Relaxed structures from a DFT study of the reaction SiHCl2* → SiHCl* + Cl* (decomposition of an adsorbed fragment; the group's Cl moves to a surface Ge atom that is three or more bonds from its site, and its Si atom bonds to a surface Ge atom that is two bonds from its site) at the two atoms of one dimer (Ge-SiHCl2 and Ge-H) on otherwise clean Si(001)-2×1, with its top layer of Ge

They can include metastable forms and reference structures, such as a clean host or a free molecule. Learned potentials proposed many of the starting structures, and made any amorphous part.

A slab (Cl2Ge16H34Si97), relaxed in r2SCAN+rVV10 with the first 64 atoms held:
149
Lattice="15.3748 0 0 0 15.3748 0 0 0 25" pbc="T T F"
H 1.922 0.789 6
H 5.766 0.789 6
H 9.609 0.789 6
H 13.453 0.789 6
H 1.922 3.055 6
H 5.766 3.055 6
H 9.609 3.055 6
H 13.453 3.055 6
H 1.922 4.633 6
H 5.766 4.633 6
H 9.609 4.633 6
H 13.453 4.633 6
H 1.922 6.899 6
H 5.766 6.899 6
H 9.609 6.899 6
H 13.453 6.899 6
H 1.922 8.476 6
H 5.766 8.476 6
H 9.609 8.476 6
H 13.453 8.476 6
H 1.922 10.742 6
H 5.766 10.742 6
H 9.609 10.742 6
H 13.453 10.742 6
H 1.922 12.32 6
H 5.766 12.32 6
H 9.609 12.32 6
H 13.453 12.32 6
H 1.922 14.586 6
H 5.766 14.586 6
H 9.609 14.586 6
H 13.453 14.586 6
Si 1.922 1.922 6.968
Si 5.766 1.922 6.968
Si 9.609 1.922 6.968
Si 13.453 1.922 6.968
Si 1.922 5.766 6.968
Si 5.766 5.766 6.968
Si 9.609 5.766 6.968
Si 13.453 5.766 6.968
Si 1.922 9.609 6.968
Si 5.766 9.609 6.968
Si 9.609 9.609 6.968
Si 13.453 9.609 6.968
Si 1.922 13.453 6.968
Si 5.766 13.453 6.968
Si 9.609 13.453 6.968
Si 13.453 13.453 6.968
Si 0 1.922 8.327
Si 3.844 1.922 8.327
Si 7.687 1.922 8.327
Si 11.531 1.922 8.327
Si 0 5.766 8.327
Si 3.844 5.766 8.327
Si 7.687 5.766 8.327
Si 11.531 5.766 8.327
Si 0 9.609 8.327
Si 3.844 9.609 8.327
Si 7.687 9.609 8.327
Si 11.531 9.609 8.327
Si 0 13.453 8.327
Si 3.844 13.453 8.327
Si 7.687 13.453 8.327
Si 11.531 13.453 8.327
Si 3.882 3.848 9.685
Si 7.664 3.843 9.682
Si 11.556 3.848 9.694
Si 15.348 3.845 9.682
Si 3.861 7.682 9.68
Si 7.646 7.684 9.681
Si 11.567 7.672 9.668
Si 15.337 7.685 9.687
Si 3.882 11.536 9.673
Si 7.677 11.541 9.681
Si 11.591 11.548 9.671
Si 15.368 11.531 9.68
Si 3.864 15.37 9.697
Si 7.644 15.371 9.695
Si 11.531 15.368 9.7
Si 15.321 15.373 9.688
Si 9.615 7.667 10.929
Si 9.647 11.568 10.944
Si 1.926 3.846 10.964
Si 9.6 3.872 10.989
Si 1.911 7.689 10.972
Si 1.943 11.525 10.969
Si 9.576 15.345 11.011
Si 1.898 15.372 10.97
Si 13.46 3.849 11.115
Si 5.784 3.854 11.115
Si 5.746 7.682 11.109
Si 13.443 7.682 11.116
Si 5.775 11.538 11.09
Si 13.484 11.529 11.103
Si 5.757 15.357 11.143
Si 13.424 15.367 11.129
Si 9.734 9.615 12.163
Si 1.92 1.924 12.302
Si 9.624 1.925 12.295
Si 1.941 5.765 12.299
Si 9.592 5.792 12.341
Si 1.987 9.607 12.311
Si 1.919 13.448 12.306
Si 9.574 13.441 12.398
Si 5.733 1.931 12.503
Si 13.462 1.93 12.509
Si 5.746 5.768 12.529
Si 13.394 5.763 12.523
Si 5.765 9.622 12.462
Si 13.434 9.611 12.493
Si 5.759 13.422 12.545
Si 13.453 13.433 12.519
Si 7.872 9.626 13.482
Si 0.071 9.581 13.733
Si 0.074 1.789 13.797
Si 7.74 1.907 13.751
Si 3.757 2.055 13.805
Si 11.471 2.078 13.784
Si 3.749 5.632 13.788
Si 11.397 5.707 13.83
Si 0.044 5.797 13.751
Si 3.806 9.731 13.804
Si 11.442 9.705 13.752
Si 11.482 13.225 13.828
Si 3.76 13.304 13.806
Si 0.072 13.578 13.8
Si 7.718 5.893 13.86
Si 7.719 13.298 13.897
Ge 0.983 3.807 14.634
Ge 0.995 11.566 14.635
Ge 10.791 15.337 14.572
Ge 2.91 15.365 14.599
Ge 8.692 3.885 14.687
Ge 3.275 7.679 14.921
Ge 0.761 7.693 15.012
Ge 10.89 7.74 14.987
Ge 8.362 15.337 14.993
Ge 8.393 7.884 15.051
Ge 8.491 11.327 15.07
Ge 3.362 3.85 15.432
Ge 11.076 3.861 15.428
Ge 11.028 11.435 15.419
Ge 3.376 11.516 15.438
Ge 0.527 15.372 15.402
H 5.968 9.634 16.093
H 11.417 7.773 16.431
Si 7.416 9.628 16.437
Cl 4.01 7.597 16.986
Cl 7.565 9.588 18.492

A slab (Cl2Ge16H34Si97), relaxed in r2SCAN+rVV10 with the first 64 atoms held:
149
Lattice="15.3748 0 0 0 15.3748 0 0 0 25" pbc="T T F"
H 1.922 0.789 6
H 5.766 0.789 6
H 9.609 0.789 6
H 13.453 0.789 6
H 1.922 3.055 6
H 5.766 3.055 6
H 9.609 3.055 6
H 13.453 3.055 6
H 1.922 4.633 6
H 5.766 4.633 6
H 9.609 4.633 6
H 13.453 4.633 6
H 1.922 6.899 6
H 5.766 6.899 6
H 9.609 6.899 6
H 13.453 6.899 6
H 1.922 8.476 6
H 5.766 8.476 6
H 9.609 8.476 6
H 13.453 8.476 6
H 1.922 10.742 6
H 5.766 10.742 6
H 9.609 10.742 6
H 13.453 10.742 6
H 1.922 12.32 6
H 5.766 12.32 6
H 9.609 12.32 6
H 13.453 12.32 6
H 1.922 14.586 6
H 5.766 14.586 6
H 9.609 14.586 6
H 13.453 14.586 6
Si 1.922 1.922 6.968
Si 5.766 1.922 6.968
Si 9.609 1.922 6.968
Si 13.453 1.922 6.968
Si 1.922 5.766 6.968
Si 5.766 5.766 6.968
Si 9.609 5.766 6.968
Si 13.453 5.766 6.968
Si 1.922 9.609 6.968
Si 5.766 9.609 6.968
Si 9.609 9.609 6.968
Si 13.453 9.609 6.968
Si 1.922 13.453 6.968
Si 5.766 13.453 6.968
Si 9.609 13.453 6.968
Si 13.453 13.453 6.968
Si 0 1.922 8.327
Si 3.844 1.922 8.327
Si 7.687 1.922 8.327
Si 11.531 1.922 8.327
Si 0 5.766 8.327
Si 3.844 5.766 8.327
Si 7.687 5.766 8.327
Si 11.531 5.766 8.327
Si 0 9.609 8.327
Si 3.844 9.609 8.327
Si 7.687 9.609 8.327
Si 11.531 9.609 8.327
Si 0 13.453 8.327
Si 3.844 13.453 8.327
Si 7.687 13.453 8.327
Si 11.531 13.453 8.327
Si 3.865 0.003 9.695
Si 7.639 0.001 9.694
Si 11.53 0.005 9.696
Si 15.324 -0.001 9.684
Si 3.887 3.836 9.676
Si 7.669 3.839 9.673
Si 11.594 3.831 9.668
Si 15.366 3.841 9.683
Si 3.855 7.694 9.678
Si 7.644 7.691 9.676
Si 11.568 7.701 9.666
Si 15.334 7.691 9.681
Si 3.892 11.528 9.691
Si 7.671 11.532 9.69
Si 11.56 11.525 9.703
Si 15.347 11.53 9.691
Si 9.641 3.815 10.921
Si 9.612 7.725 10.924
Si 1.899 -0.001 10.966
Si 9.574 0.019 11.003
Si 1.947 3.842 10.967
Si 1.904 7.688 10.968
Si 1.936 11.531 10.965
Si 9.607 11.521 11.004
Si 5.753 0.007 11.144
Si 5.778 3.822 11.1
Si 13.48 3.839 11.111
Si 5.741 7.699 11.099
Si 13.443 7.703 11.112
Si 5.792 11.528 11.132
Si 13.46 11.524 11.137
Si 13.425 15.367 11.118
Si 9.706 5.768 12.147
Si 1.914 1.92 12.305
Si 9.542 1.955 12.339
Si 1.945 5.764 12.304
Si 1.91 9.61 12.304
Si 9.596 9.589 12.344
Si 1.916 13.452 12.302
Si 9.599 13.459 12.329
Si 5.751 5.763 12.444
Si 13.464 1.917 12.508
Si 13.501 5.769 12.484
Si 5.754 9.598 12.533
Si 13.422 9.605 12.546
Si 5.763 13.449 12.531
Si 13.443 13.454 12.529
Si 5.777 1.933 12.555
Si 7.846 5.752 13.487
Si 11.478 5.797 13.681
Si 0.072 1.786 13.806
Si 11.445 1.935 13.753
Si 3.762 2.053 13.796
Si 3.799 5.635 13.795
Si 0.097 5.89 13.79
Si 0.061 9.471 13.8
Si 3.755 9.74 13.797
Si 11.407 9.679 13.827
Si 3.762 13.323 13.799
Si 11.452 13.316 13.825
Si 0.07 13.576 13.797
Si 7.754 13.575 13.824
Si 7.753 1.883 13.899
Si 7.73 9.507 13.865
Ge 2.905 0.002 14.609
Ge 0.938 3.838 14.611
Ge 2.917 7.68 14.604
Ge 0.926 11.521 14.608
Ge 8.665 11.548 14.675
Ge 10.521 15.326 14.656
Ge 10.793 3.902 14.947
Ge 8.298 3.982 15.036
Ge 8.403 7.49 15.043
Ge 10.889 7.67 15.011
Ge 8.153 0.011 15.444
Ge 3.326 3.845 15.412
Ge 0.534 7.677 15.412
Ge 3.309 11.531 15.415
Ge 11.046 11.506 15.422
Ge 0.523 15.365 15.416
H 6.044 5.791 16.382
H 11.435 7.587 16.442
Si 7.531 5.761 16.518
Cl 11.691 3.942 16.945
Cl 7.971 5.761 18.527
